Relaxed surfaces of Bi8Te3 (R-3m)

Miller indices refer to the conventional cell with roughly a = 4.5 Å, c = 67.2 Å. A slab's termination, or an adsorbate's site, needn't be the most stable one. Unless it was free, the lattice is the bulk crystal's, which may come from another functional.

A (0001) slab (8 Bi and 3 Te atoms), relaxed in r2SCAN+D4 with the first 5 atoms held:
11
Lattice="4.4756 0 0 -2.2378 3.876 0 0 0 34.3516" pbc="T T F"
Bi 0 0 13.028
Bi 2.238 1.292 15.563
Bi 0 2.584 17.196
Te 0 0 19.778
Bi 2.238 1.292 21.461
Bi 0 0 7.199
Bi 2.238 1.292 8.829
Bi 0 2.584 11.404
Te 0 2.584 23.437
Bi 0 0 25.465
Te 2.238 1.292 27.116

A (01-15) slab (24 Bi and 9 Te atoms), relaxed in r2SCAN+D4 with the first 13 atoms held:
33
Lattice="4.4756 0 0 2.2378 23.3838 0 0 0 26.1674" pbc="T T F"
Te 4.476 22.273 10.955
Bi 2.238 10.093 11.487
Bi 2.238 20.299 11.732
Bi 4.476 7.3 12.029
Te 4.476 18.03 12.424
Bi 2.238 5.376 12.82
Bi 2.238 15.761 13.116
Bi 4.476 2.583 13.361
Te 4.476 13.787 13.893
Bi 2.238 0.657 14.152
Bi 2.238 10.948 14.422
Te 2.238 21.202 14.68
Bi 4.476 9.022 15.212
Te 4.478 0.176 7.5
Bi 4.487 21.614 8.076
Bi 2.24 8.94 8.608
Te 2.231 19.176 8.924
Bi 4.479 6.932 8.98
Bi 4.478 16.893 9.481
Bi 2.235 4.026 9.903
Bi 4.472 1.978 10.226
Te 2.233 14.877 10.167
Bi 4.48 12.127 10.983
Bi 4.475 19.083 15.421
Bi 2.242 5.939 16.014
Te 2.239 16.937 16.076
Bi 4.479 3.889 16.292
Bi 4.481 14.533 16.871
Bi 2.237 1.003 17.17
Te 2.243 12.552 17.247
Bi 2.238 22.324 17.437
Bi 4.477 9.322 18.243
Bi 2.241 7.339 18.792

A (0 1 -1 14) slab (64 Bi and 24 Te atoms), relaxed in r2SCAN+D4 with the first 30 atoms held:
88
Lattice="4.4756 0 0 0 57.6972 0 0 0 26.5865" pbc="T T F"
Bi 0 24 11.441
Bi 0 52.848 11.441
Bi 2.238 26.082 11.458
Bi 2.238 54.93 11.458
Bi 0 0.018 12.041
Bi 0 28.867 12.041
Bi 2.238 2.098 12.056
Bi 2.238 30.947 12.056
Bi 0 4.883 12.639
Bi 0 33.732 12.639
Bi 2.238 6.965 12.656
Bi 2.238 35.814 12.656
Te 0 9.787 13.269
Bi 2.238 11.908 13.318
Te 0 38.635 13.269
Bi 2.238 40.756 13.318
Te 0 14.267 13.558
Te 0 43.116 13.558
Bi 2.238 16.627 13.799
Te 0 18.748 13.848
Bi 2.238 45.476 13.799
Te 0 47.597 13.848
Bi 2.238 21.57 14.46
Bi 0 23.652 14.477
Bi 2.238 50.418 14.46
Bi 0 52.5 14.477
Bi 2.238 26.436 15.06
Bi 0 28.517 15.076
Bi 2.238 55.285 15.06
Bi 0 57.365 15.076
Te 0 14.786 7.237
Bi 2.238 16.847 7.286
Te 0 19.274 7.531
Te 0 48.199 7.557
Bi 2.238 21.801 7.984
Bi 2.238 50.515 8.024
Te 0 23.795 8.146
Te 0 52.607 8.295
Bi 2.238 26.77 8.481
Bi 2.238 55.568 8.494
Bi 0 28.761 8.876
Bi 0 57.578 8.891
Bi 2.238 2.827 9.066
Bi 2.238 31.68 9.083
Bi 0 4.815 9.389
Bi 0 33.665 9.527
Bi 2.238 7.632 9.672
Bi 2.238 36.547 9.729
Bi 0 9.62 10.124
Te 2.238 12.3 10.081
Bi 0 14.343 10.22
Te 2.238 41.287 10.192
Bi 0 38.562 10.262
Te 2.238 16.779 10.407
Bi 0 43.308 10.373
Bi 0 47.937 10.398
Bi 0 19.069 10.469
Te 2.238 45.625 10.734
Te 2.238 21.203 10.89
Te 2.238 50.03 10.946
Bi 2.238 2.488 15.455
Bi 2.238 31.387 15.584
Bi 0 4.493 15.751
Bi 0 33.424 15.875
Te 2.238 7.28 16.083
Te 2.238 36.228 16.059
Bi 0 9.225 16.34
Te 2.238 11.717 16.366
Te 2.238 40.53 16.463
Bi 0 14.008 16.629
Bi 0 38.267 16.73
Bi 0 42.907 16.688
Te 2.238 16.114 16.827
Bi 0 47.696 16.845
Bi 0 18.893 16.882
Te 2.238 44.945 16.959
Bi 2.238 20.903 17.405
Bi 2.238 49.707 17.399
Bi 0 23.746 17.645
Bi 0 52.586 17.615
Bi 2.238 25.73 18.041
Bi 2.238 54.574 18.035
Bi 0 57.53 18.224
Bi 0 28.639 18.254
Bi 2.238 1.838 18.463
Bi 2.238 30.639 18.554
Bi 2.238 35.893 18.899
Te 0 33.875 19.066

A (0 1 -1 14) slab (96 Bi and 36 Te atoms), relaxed in r2SCAN+D4 with the first 30 atoms held:
132
Lattice="4.4756 0 0 0 57.6972 0 0 0 32.6255" pbc="T T F"
Bi 2.238 21.57 14.46
Bi 0 23.652 14.477
Bi 2.238 50.418 14.46
Bi 0 52.5 14.477
Bi 2.238 26.436 15.06
Bi 0 28.517 15.076
Bi 2.238 55.285 15.06
Bi 0 57.365 15.076
Bi 2.238 2.453 15.659
Bi 0 4.535 15.676
Bi 2.238 31.301 15.659
Bi 0 33.383 15.676
Te 2.238 7.356 16.288
Bi 0 9.477 16.337
Te 2.238 36.205 16.288
Bi 0 38.326 16.337
Te 2.238 11.837 16.578
Te 2.238 40.686 16.578
Bi 0 14.197 16.818
Bi 0 43.045 16.818
Te 2.238 16.318 16.867
Te 2.238 45.166 16.867
Bi 0 19.139 17.48
Bi 2.238 21.221 17.497
Bi 0 47.988 17.48
Bi 2.238 50.07 17.497
Bi 0 24.006 18.08
Bi 2.238 26.086 18.095
Bi 0 52.855 18.08
Bi 2.238 54.935 18.095
Te 0 14.893 7.338
Bi 2.238 16.966 7.407
Te 0 19.367 7.655
Te 0 48.277 7.737
Bi 2.238 21.846 8.002
Te 0 23.845 8.029
Bi 2.238 50.548 8.064
Te 0 52.695 8.2
Bi 2.238 26.738 8.63
Bi 2.238 55.575 8.614
Bi 0 28.766 8.746
Bi 0 57.613 8.77
Bi 2.238 31.677 9.113
Bi 2.238 2.784 9.16
Bi 0 4.798 9.428
Bi 0 33.695 9.41
Bi 2.238 7.674 9.705
Bi 2.238 36.58 9.706
Bi 0 9.715 9.992
Bi 0 38.605 9.994
Te 2.238 12.46 10.221
Te 2.238 41.399 10.26
Bi 0 14.52 10.365
Bi 0 43.434 10.392
Te 2.238 16.901 10.478
Bi 0 48.058 10.623
Bi 0 19.228 10.668
Te 2.238 45.767 10.656
Te 2.238 21.35 10.958
Te 2.238 50.189 11.016
Bi 0 52.942 11.315
Bi 0 24.103 11.403
Bi 2.238 26.158 11.647
Bi 2.238 55.006 11.62
Bi 0 0.119 11.908
Bi 0 28.984 11.874
Bi 2.238 31.047 12.091
Bi 2.238 2.188 12.151
Bi 0 5.039 12.54
Bi 0 33.897 12.5
Bi 2.238 7.118 12.686
Bi 2.238 35.969 12.69
Te 0 9.914 13.035
Te 0 38.77 13.037
Bi 2.238 12.065 13.3
Bi 2.238 40.918 13.306
Te 0 43.215 13.55
Te 0 14.362 13.649
Bi 2.238 45.686 13.738
Bi 2.238 16.773 13.784
Te 0 18.831 14.001
Te 0 47.707 14.08
Bi 0 28.788 18.473
Bi 2.238 30.835 18.632
Bi 0 57.684 18.563
Bi 2.238 2.059 18.74
Te 0 33.604 18.964
Te 0 4.83 19.093
Bi 2.238 6.951 19.412
Bi 2.238 35.612 19.376
Te 0 9.307 19.594
Te 0 38.074 19.608
Bi 2.238 40.355 19.846
Bi 2.238 11.67 19.92
Te 0 42.52 20.094
Te 0 13.784 20.164
Bi 2.238 16.589 20.446
Bi 2.238 45.359 20.454
Bi 0 18.669 20.616
Bi 0 47.441 20.612
Bi 2.238 50.322 21.022
Bi 2.238 21.534 21.053
Bi 0 23.597 21.263
Bi 0 52.382 21.257
Bi 2.238 55.196 21.432
Bi 2.238 26.396 21.475
Bi 0 28.455 21.607
Bi 0 57.241 21.597
Te 2.238 31.165 21.938
Te 2.238 2.344 22.062
Bi 0 4.338 22.091
Te 2.238 6.76 22.507
Bi 0 33.216 22.526
Te 2.238 35.438 22.531
Bi 0 9.033 22.705
Bi 0 37.813 22.769
Te 2.238 11.14 22.891
Te 2.238 39.856 22.912
Bi 0 42.72 23.105
Bi 0 13.97 23.209
Bi 2.238 16.016 23.434
Bi 2.238 44.752 23.437
Bi 0 18.894 23.741
Bi 0 47.671 23.715
Bi 2.238 20.911 24.029
Bi 2.238 49.684 24.009
Bi 0 23.851 24.43
Bi 0 52.661 24.412
Bi 2.238 25.874 24.511
Bi 2.238 54.679 24.475
Bi 2.238 30.9 24.808
Te 0 28.949 25.03

A (0 1 -1 14) slab (32 Bi and 12 Te atoms), relaxed in r2SCAN+D4 with the first 17 atoms held:
44
Lattice="4.4756 0 0 0 28.8486 0 0 0 25.9254" pbc="T T F"
Bi 2.238 7.309 10.849
Bi 0 9.389 10.865
Bi 2.238 12.174 11.448
Bi 0 14.256 11.465
Te 2.238 17.077 12.078
Bi 0 19.198 12.127
Te 2.238 21.558 12.367
Bi 0 23.918 12.608
Te 2.238 26.039 12.656
Bi 0 0.012 13.269
Bi 2.238 2.094 13.286
Bi 0 4.878 13.869
Bi 2.238 6.959 13.885
Bi 0 9.743 14.468
Bi 2.238 11.825 14.485
Te 0 14.647 15.097
Bi 2.238 16.768 15.146
Bi 0 5.133 7.457
Bi 2.238 7.137 7.693
Bi 0 10.081 7.888
Bi 2.238 12.067 8.284
Bi 0 14.912 8.512
Bi 2.238 16.924 8.974
Te 0 19.695 9.101
Bi 2.238 21.81 9.313
Te 0 24.1 9.547
Bi 2.238 26.598 9.58
Te 0 28.542 9.837
Bi 2.238 2.481 10.174
Bi 0 4.487 10.467
Te 0 19.065 15.46
Bi 2.238 21.495 15.723
Te 0 23.543 15.828
Bi 2.238 26.213 15.802
Bi 0 28.201 16.253
Bi 2.238 2.154 16.547
Bi 0 4.139 16.861
Bi 2.238 7.077 17.053
Bi 0 9.075 17.441
Te 2.238 12.094 17.772
Bi 0 14.108 18.001
Te 2.238 16.603 18.214
Bi 0 18.913 18.554
Te 2.238 21.023 18.664

A (02-27) slab (48 Bi and 18 Te atoms), relaxed in r2SCAN+D4 with the first 25 atoms held:
66
Lattice="4.4756 0 0 2.2378 45.8484 0 0 0 25.7685" pbc="T T F"
Te 4.476 18.432 10.939
Te 4.476 45.084 11.03
Te 2.238 25.887 11.121
Bi 4.476 7.222 11.319
Bi 4.476 34.357 11.507
Bi 2.238 15.646 11.696
Bi 2.238 42.879 11.904
Bi 4.476 23.982 12.055
Bi 2.238 5.367 12.263
Bi 2.238 32.504 12.452
Bi 4.476 13.791 12.641
Te 4.476 40.974 12.839
Te 2.238 21.777 12.93
Te 4.476 2.58 13.021
Bi 4.476 29.764 13.219
Bi 2.238 11.051 13.407
Bi 2.238 38.188 13.596
Bi 4.476 19.572 13.804
Bi 2.238 0.676 13.955
Bi 2.238 27.909 14.163
Bi 4.476 9.197 14.352
Bi 4.476 36.333 14.541
Te 2.238 17.668 14.739
Te 2.238 44.319 14.83
Te 4.476 25.122 14.921
Te 4.477 0.193 7.337
Te 4.475 26.898 7.539
Bi 2.238 8.542 7.607
Bi 2.239 35.795 7.892
Bi 4.477 43.988 8.148
Bi 4.476 6.613 8.325
Bi 4.475 17.048 8.314
Bi 2.238 25.054 8.272
Bi 4.477 33.843 8.486
Bi 2.237 15.011 8.731
Te 2.24 41.947 9.092
Te 4.475 22.611 9.328
Te 2.238 3.6 9.496
Bi 2.238 30.958 9.645
Bi 4.475 12.198 9.822
Bi 4.476 1.578 9.898
Bi 2.237 20.467 10.031
Bi 4.477 39.399 10.039
Bi 4.476 28.955 10.152
Bi 2.237 10.182 10.256
Bi 2.24 37.37 10.556
Bi 2.237 6.007 15.334
Bi 2.238 33.329 15.591
Bi 4.475 3.936 15.739
Bi 4.476 14.573 15.71
Bi 2.238 23.09 15.833
Bi 4.476 41.929 15.831
Bi 4.475 31.316 16.037
Bi 2.238 12.569 16.212
Te 2.238 39.973 16.307
Te 4.476 20.949 16.525
Bi 2.238 28.513 17.139
Bi 4.476 9.632 17.396
Bi 4.476 36.854 17.544
Bi 2.239 18.505 17.59
Bi 4.475 26.477 17.557
Te 2.238 0.827 17.781
Bi 2.237 44.807 17.787
Bi 2.238 7.668 17.976
Te 4.476 16.68 18.34
Bi 2.238 34.922 18.253

A (02-27) slab (48 Bi and 18 Te atoms), relaxed in r2SCAN+D4 with the first 25 atoms held:
66
Lattice="4.4756 0 0 2.2378 45.8484 0 0 0 25.7685" pbc="T T F"
Te 4.476 18.432 10.939
Te 4.476 45.084 11.03
Te 2.238 25.887 11.121
Bi 4.476 7.222 11.319
Bi 4.476 34.357 11.507
Bi 2.238 15.646 11.696
Bi 2.238 42.879 11.904
Bi 4.476 23.982 12.055
Bi 2.238 5.367 12.263
Bi 2.238 32.504 12.452
Bi 4.476 13.791 12.641
Te 4.476 40.974 12.839
Te 2.238 21.777 12.93
Te 4.476 2.58 13.021
Bi 4.476 29.764 13.219
Bi 2.238 11.051 13.407
Bi 2.238 38.188 13.596
Bi 4.476 19.572 13.804
Bi 2.238 0.676 13.955
Bi 2.238 27.909 14.163
Bi 4.476 9.197 14.352
Bi 4.476 36.333 14.541
Te 2.238 17.668 14.739
Te 2.238 44.319 14.83
Te 4.476 25.122 14.921
Te 4.476 0.209 7.326
Te 4.475 26.867 7.521
Bi 2.238 8.531 7.601
Bi 2.237 35.811 7.895
Bi 4.476 44.009 8.142
Bi 4.475 6.609 8.318
Bi 4.475 17.046 8.31
Bi 2.237 25.036 8.266
Bi 4.475 33.852 8.483
Bi 2.238 15.008 8.731
Te 2.238 41.97 9.081
Te 4.476 22.6 9.327
Te 2.238 3.601 9.5
Bi 2.238 30.965 9.654
Bi 4.476 12.179 9.817
Bi 4.475 1.584 9.903
Bi 2.238 20.464 10.029
Bi 4.476 39.4 10.035
Bi 4.476 28.961 10.157
Bi 2.238 10.171 10.259
Bi 2.238 37.375 10.56
Bi 2.237 6.108 15.318
Bi 2.238 33.341 15.595
Bi 4.476 14.564 15.712
Bi 4.475 4.054 15.753
Bi 2.238 23.095 15.83
Bi 4.476 41.929 15.85
Bi 4.476 31.333 16.047
Bi 2.238 12.565 16.211
Te 2.238 39.978 16.315
Te 4.476 20.959 16.523
Bi 2.237 28.519 17.14
Te 2.238 1.267 17.327
Bi 4.475 9.665 17.401
Bi 4.476 36.866 17.545
Bi 2.238 18.525 17.591
Bi 4.475 26.484 17.562
Bi 2.238 45.23 17.677
Bi 2.238 7.712 18.005
Bi 2.238 34.937 18.258
Te 4.476 16.714 18.359

A (0 2 -2 13) slab (48 Bi and 18 Te atoms), relaxed in r2SCAN+D4 with the first 27 atoms held:
66
Lattice="4.4756 0 0 2.2378 47.9831 0 0 0 25.8996" pbc="T T F"
Bi 2.238 29.176 10.769
Te 2.238 44.187 10.861
Te 4.476 12.185 11.316
Bi 4.476 27.196 11.408
Bi 4.476 42.158 11.482
Bi 2.238 9.314 11.622
Bi 2.238 24.37 11.731
Te 2.238 39.843 11.996
Bi 4.476 7.333 12.261
Bi 4.476 22.388 12.37
Bi 4.476 37.527 12.51
Bi 2.238 4.506 12.584
Te 2.238 19.517 12.676
Te 2.238 35.499 13.131
Bi 4.476 2.526 13.223
Bi 4.476 17.488 13.297
Bi 4.476 32.628 13.438
Bi 4.476 47.683 13.546
Te 2.238 15.173 13.811
Bi 2.238 30.646 14.076
Bi 2.238 45.701 14.185
Bi 4.476 12.857 14.325
Bi 4.476 27.819 14.399
Te 4.476 42.83 14.492
Te 2.238 10.829 14.947
Bi 2.238 25.84 15.039
Bi 2.238 40.801 15.113
Te 4.476 45.725 7.452
Bi 2.238 43.797 7.932
Bi 4.476 26.237 8.412
Bi 4.476 11.283 8.498
Bi 2.238 9.208 8.592
Te 4.476 41.303 8.602
Bi 2.238 24.21 8.684
Bi 2.238 38.988 9.018
Bi 4.476 6.28 9.283
Bi 2.238 4.282 9.43
Te 4.476 21.041 9.445
Te 4.476 36.931 9.439
Bi 2.238 19.041 9.637
Bi 4.476 1.416 10.131
Bi 2.238 34.248 10.181
Te 4.476 16.553 10.288
Bi 4.476 32.216 10.421
Bi 4.476 47.376 10.368
Bi 2.238 14.349 10.72
Bi 4.476 7.635 15.436
Bi 4.476 22.778 15.525
Te 4.476 38.521 15.471
Bi 2.238 5.614 15.677
Bi 2.238 20.729 15.764
Bi 2.238 36.026 16.181
Te 4.476 18.064 16.347
Bi 4.476 2.749 16.378
Bi 2.238 0.75 16.526
Te 4.476 34.095 16.568
Bi 2.238 16.011 16.825
Bi 2.238 30.913 17.141
Te 4.476 13.719 17.211
Bi 2.238 45.815 17.216
Bi 4.476 43.739 17.312
Bi 4.476 28.895 17.365
Bi 2.238 11.217 17.878
Bi 2.238 25.876 18.102
Te 4.476 9.293 18.361
Bi 4.476 23.857 18.422

A (01-15) slab (24 Bi and 9 Te atoms), relaxed in r2SCAN+D4 with the first 13 atoms held:
33
Lattice="4.4756 0 0 2.2378 23.3838 0 0 0 25.3658" pbc="T T F"
Bi 2.238 0.657 10.685
Bi 2.238 10.948 10.955
Te 2.238 21.202 11.214
Bi 4.476 9.022 11.746
Bi 4.476 19.228 11.991
Bi 2.238 6.229 12.287
Te 2.238 16.959 12.683
Bi 4.476 4.305 13.079
Bi 4.476 14.691 13.375
Bi 2.238 1.512 13.62
Te 2.238 12.716 14.152
Bi 2.238 22.97 14.411
Bi 4.476 9.878 14.68
Bi 4.469 12.473 7.513
Te 4.47 22.372 7.618
Bi 2.23 10.436 7.968
Bi 2.233 20.553 8.305
Bi 4.47 7.619 8.822
Bi 2.23 5.665 9.211
Te 4.467 18.078 9.262
Bi 2.232 15.845 9.682
Bi 4.479 2.644 10.165
Te 4.467 13.726 10.153
Bi 2.234 7.891 15.2
Te 4.484 20.192 15.213
Bi 2.243 18.073 15.684
Te 4.484 15.84 16.104
Bi 4.483 4.869 16.155
Bi 2.243 2.915 16.544
Bi 2.242 13.366 17.061
Bi 4.483 0.098 17.398
Te 4.481 11.547 17.748
Bi 4.483 21.445 17.853

A (01-12) slab (24 Bi and 9 Te atoms), relaxed in r2SCAN+D4 with the first 11 atoms held:
33
Lattice="4.4756 0 0 0 22.6218 0 0 0 25.6699" pbc="T T F"
Bi 2.238 15.08 11.081
Bi 0 6.655 11.412
Te 2.238 21.294 11.795
Bi 0 13.311 12.178
Bi 2.238 4.885 12.509
Bi 0 19.17 12.851
Bi 2.238 10.645 13.172
Te 0 2.172 13.498
Te 2.238 17.351 13.943
Bi 0 8.878 14.269
Bi 2.238 0.353 14.589
Bi 0 16.181 7.47
Bi 2.238 7.68 7.611
Te 0 21.898 8.016
Bi 2.238 14.241 8.16
Bi 0 5.814 8.469
Bi 2.238 19.951 8.973
Bi 0 11.494 9.517
Te 2.238 2.882 9.9
Te 0 17.849 9.969
Bi 2.238 9.523 10.129
Bi 0 0.916 10.479
Bi 0 14.368 15.176
Bi 2.238 5.977 15.468
Te 0 20.861 15.658
Bi 2.238 12.414 15.851
Bi 0 3.982 16.08
Bi 2.238 18.406 16.728
Bi 0 9.648 17.253
Te 2.238 1.506 17.648
Te 0 16.616 17.616
Bi 2.238 7.758 18.034
Bi 0 22.373 18.389

A (1 1 -2 18) slab (48 Bi and 18 Te atoms), relaxed in r2SCAN+D4:
66
Lattice="7.752 0 0 2.584 26.1792 0 0 0 25.8671" pbc="T T F"
Bi 4.273 0.223 7.548
Te 6.131 23.551 7.532
Bi 8.822 22.492 7.634
Bi 2.796 4.513 7.884
Bi 7.759 5.687 8.034
Te 7.83 13.842 8.184
Te 6.536 18.128 8.239
Bi 1.159 8.57 8.251
Bi 1.685 1.643 8.387
Bi 2.625 24.876 9.01
Bi 6.642 10.37 9.144
Bi 5.471 15.281 9.057
Bi 4.037 19.595 9.267
Bi 6.39 3.395 9.606
Bi 5.154 7.792 9.875
Te 3.87 12.655 10.041
Te 2.652 17.094 10.063
Bi 5.411 0.017 10.323
Te 9.128 21.287 10.264
Bi 3.881 4.675 10.71
Bi 2.611 9.15 10.808
Bi 9.076 13.979 10.832
Bi 7.781 18.647 10.861
Bi 6.564 23.596 11.158
Bi 2.481 1.977 11.36
Te 7.638 11.42 11.837
Bi 3.873 24.86 11.82
Bi 1.273 6.637 11.913
Te 6.437 15.795 11.923
Te 5.204 20.174 11.874
Bi 7.737 3.448 12.293
Bi 6.442 8.103 12.615
Bi 5.127 13.002 12.826
Bi 3.917 17.55 13.041
Bi 2.602 22.449 13.252
Bi 6.475 0.925 13.574
Te 2.607 14.757 13.944
Bi 5.171 5.691 14.047
Te 3.84 10.378 13.994
Te 9.158 19.132 14.03
Bi 7.771 23.914 13.954
Bi 3.979 2.395 14.507
Bi 2.48 6.956 14.71
Bi 1.263 11.905 15.006
Bi 7.72 16.573 15.035
Bi 6.433 21.402 15.059
Bi 5.163 25.876 15.157
Bi 1.049 4.356 15.544
Te 7.668 9.265 15.603
Te 6.392 13.457 15.804
Te 5.174 17.896 15.827
Bi 3.89 22.759 15.992
Bi 7.822 0.977 16.261
Bi 5.007 10.957 16.6
Bi 2.402 20.182 16.723
Bi 3.573 15.271 16.81
Bi 6.419 5.676 16.857
Bi 4.775 2.729 17.48
Te 2.508 12.424 17.629
Bi 7.885 21.982 17.616
Te 8.966 16.71 17.683
Bi 9.037 24.865 17.833
Bi 6.248 26.038 17.983
Bi 7.974 8.06 18.233
Bi 2.187 4.149 18.32
Te 2.913 7.001 18.335

A (1 1 -2 18) slab (48 Bi and 18 Te atoms), relaxed in r2SCAN+D4:
66
Lattice="7.752 0 0 2.584 26.1792 0 0 0 25.8671" pbc="T T F"
Bi 4.279 0.178 7.576
Te 6.122 23.51 7.6
Bi 8.82 22.465 7.691
Bi 2.802 4.479 7.861
Bi 7.762 5.632 7.992
Bi 1.139 8.523 8.184
Te 7.837 13.876 8.164
Te 6.55 18.161 8.284
Bi 1.691 1.61 8.385
Bi 6.63 10.319 9.056
Bi 5.489 15.325 9.09
Bi 2.626 24.857 9.061
Bi 4.053 19.584 9.298
Bi 6.386 3.356 9.59
Bi 5.139 7.769 9.805
Te 3.878 12.66 10.004
Te 2.656 17.111 10.092
Te 9.141 21.306 10.34
Bi 5.405 -0.002 10.358
Bi 3.884 4.65 10.69
Bi 2.6 9.139 10.735
Bi 9.07 13.93 10.8
Bi 7.8 18.68 10.943
Bi 6.561 23.587 11.228
Bi 2.478 1.97 11.362
Bi 1.273 6.626 11.845
Te 7.63 11.4 11.798
Te 6.442 15.793 11.935
Te 5.215 20.18 11.927
Bi 3.872 24.859 11.876
Bi 7.727 3.442 12.279
Bi 6.439 8.093 12.539
Bi 5.126 12.987 12.801
Bi 3.918 17.564 13.066
Bi 2.605 22.458 13.328
Bi 6.485 0.93 13.588
Te 3.829 10.372 13.94
Te 2.602 14.759 13.932
Bi 5.172 5.693 13.991
Bi 7.771 23.925 14.022
Te 9.166 19.152 14.069
Bi 3.982 2.402 14.505
Bi 2.483 6.965 14.639
Bi 1.243 11.872 14.924
Bi 7.726 16.621 15.067
Bi 6.444 21.412 15.132
Bi 5.16 25.901 15.177
Bi 1.055 4.374 15.509
Te 7.655 9.246 15.528
Te 6.388 13.44 15.775
Te 5.166 17.892 15.864
Bi 3.905 22.783 16.062
Bi 7.826 1.016 16.277
Bi 4.991 10.968 16.569
Bi 6.418 5.695 16.806
Bi 3.555 15.227 16.777
Bi 2.414 20.233 16.811
Bi 4.769 2.763 17.482
Te 2.494 12.39 17.583
Te 8.959 16.676 17.703
Bi 7.905 22.029 17.683
Bi 9.034 24.92 17.875
Bi 6.242 26.073 18.006
Bi 7.976 8.087 18.176
Bi 2.181 4.194 18.291
Te 2.921 7.041 18.267

A (1 1 -2 18) slab (72 Bi and 27 Te atoms), relaxed in r2SCAN+D4:
99
Lattice="7.752 0 0 2.584 26.1792 0 0 0 31.6303" pbc="T T F"
Bi 4.147 0.136 7.672
Bi 2.615 4.308 7.658
Bi 8.711 22.515 7.727
Te 5.983 23.488 7.795
Bi 7.653 5.628 7.966
Te 6.515 18.209 8.142
Bi 1.142 8.482 8.175
Te 7.957 13.933 8.185
Bi 1.57 1.486 8.453
Bi 6.675 10.332 9.003
Bi 5.587 15.38 9.056
Bi 2.547 24.873 9.201
Bi 4.097 19.61 9.264
Bi 6.375 3.362 9.624
Bi 5.179 7.85 9.905
Te 2.672 17.13 9.926
Te 3.941 12.688 10.023
Te 9.141 21.346 10.336
Bi 5.317 0.022 10.495
Bi 3.759 4.658 10.453
Bi 2.593 9.218 10.72
Bi 9.1 13.918 10.864
Bi 7.825 18.674 10.876
Bi 6.536 23.593 11.378
Bi 2.468 2.039 11.481
Bi 1.248 6.719 11.827
Te 7.669 11.373 11.798
Te 6.494 15.783 11.889
Te 5.221 20.113 11.941
Bi 3.872 24.87 12.071
Bi 7.682 3.517 12.347
Bi 6.417 8.108 12.666
Bi 5.139 12.942 12.792
Bi 3.828 17.503 12.913
Bi 2.636 22.382 13.377
Bi 6.472 0.971 13.582
Bi 5.07 5.587 13.717
Te 9.071 18.967 13.821
Te 3.826 10.381 13.935
Te 2.64 14.682 13.948
Bi 7.831 23.841 14.18
Bi 3.886 2.299 14.339
Bi 2.512 7.012 14.576
Bi 1.265 11.825 14.822
Bi 7.778 16.418 14.922
Bi 6.522 21.258 15.185
Bi 5.102 25.933 15.25
Bi 1.19 4.444 15.544
Te 5.187 17.836 15.719
Te 6.46 13.554 15.815
Te 7.733 9.272 15.911
Bi 3.978 22.665 16.087
Bi 7.818 1.176 16.38
Bi 6.398 5.85 16.445
Bi 5.142 10.69 16.708
Bi 3.903 15.284 16.808
Bi 2.656 20.097 17.055
Bi 9.034 24.809 17.292
Bi 5.089 3.267 17.45
Te 2.528 12.426 17.683
Te 9.094 16.727 17.696
Te 3.849 8.142 17.81
Bi 7.85 21.521 17.913
Bi 6.448 26.137 18.048
Bi 2.532 4.726 18.254
Bi 1.34 9.605 18.718
Bi 7.781 14.166 18.838
Bi 6.503 19 18.964
Bi 5.237 23.591 19.284
Bi 1.296 2.238 19.559
Te 7.699 6.995 19.689
Te 6.426 11.325 19.741
Te 5.251 15.735 19.832
Bi 3.919 20.389 19.804
Bi 2.7 25.069 20.149
Bi 6.384 3.515 20.253
Bi 5.095 8.435 20.754
Bi 3.82 13.19 20.766
Bi 2.575 17.891 20.91
Bi 5.019 0.907 21.135
Bi 9.161 22.45 21.177
Te 3.779 5.762 21.294
Te 8.979 14.42 21.607
Te 2.496 9.979 21.705
Bi 7.741 19.258 21.726
Bi 6.545 23.746 22.006
Bi 2.621 2.236 22.429
Bi 1.071 7.499 22.366
Bi 7.333 11.729 22.574
Bi 6.245 16.776 22.627
Bi 3.598 25.622 23.177
Te 4.963 13.175 23.446
Te 6.405 8.9 23.488
Bi 4.026 18.626 23.456
Bi 5.267 21.48 23.665
Te 6.937 3.62 23.835
Bi 4.209 4.593 23.904
Bi 6.189 0.793 23.958
Bi 2.553 22.8 23.973

A (0 2 -2 13) slab (48 Bi and 18 Te atoms), relaxed in r2SCAN+D4 with the first 28 atoms held:
66
Lattice="4.4756 0 0 2.2378 47.9831 0 0 0 26.8613" pbc="T T F"
Te 4.476 38.486 11.235
Bi 2.238 5.976 11.5
Bi 2.238 21.031 11.608
Bi 2.238 36.17 11.749
Bi 4.476 3.149 11.822
Te 4.476 18.16 11.915
Te 4.476 34.142 12.37
Bi 2.238 1.17 12.462
Bi 2.238 16.132 12.536
Bi 2.238 31.271 12.676
Bi 2.238 46.326 12.785
Te 4.476 13.816 13.05
Bi 4.476 29.289 13.315
Bi 4.476 44.344 13.424
Bi 2.238 11.501 13.564
Bi 2.238 26.462 13.638
Te 2.238 41.473 13.73
Te 4.476 9.472 14.185
Bi 4.476 24.483 14.277
Bi 4.476 39.445 14.351
Bi 2.238 6.601 14.492
Bi 2.238 21.656 14.6
Te 2.238 37.129 14.865
Bi 4.476 4.619 15.13
Bi 4.476 19.674 15.239
Bi 4.476 34.814 15.379
Bi 2.238 1.793 15.453
Te 2.238 16.803 15.545
Bi 2.238 9.829 7.552
Bi 4.476 7.767 7.86
Bi 2.238 4.921 8.54
Te 2.238 19.664 8.486
Bi 4.476 2.916 8.735
Bi 4.476 17.761 8.967
Bi 2.238 0.068 9.416
Bi 4.476 33.218 9.545
Te 2.238 15.235 9.644
Bi 2.238 31.146 9.634
Bi 2.238 46.064 9.698
Bi 4.476 12.991 9.95
Te 2.238 10.846 10.29
Bi 4.476 28.169 10.346
Te 4.476 42.889 10.305
Bi 2.238 26.165 10.507
Bi 2.238 40.936 10.677
Bi 4.476 7.987 10.892
Bi 4.476 23.073 11.27
Te 2.238 32.688 15.822
Bi 2.238 47.759 15.79
Bi 4.476 14.671 16.107
Te 2.238 12.443 16.403
Bi 4.476 29.548 16.487
Bi 4.476 44.73 16.456
Bi 2.238 42.708 16.675
Bi 2.238 27.535 16.754
Bi 4.476 9.872 17.138
Bi 4.476 24.676 17.434
Te 4.476 39.992 17.375
Te 2.238 7.974 17.603
Bi 2.238 22.689 17.619
Bi 2.238 37.936 17.861
Bi 4.476 19.795 18.267
Te 4.476 35.623 18.262
Bi 2.238 17.718 18.355
Bi 2.238 33.092 18.779
Te 4.476 31.2 19.352
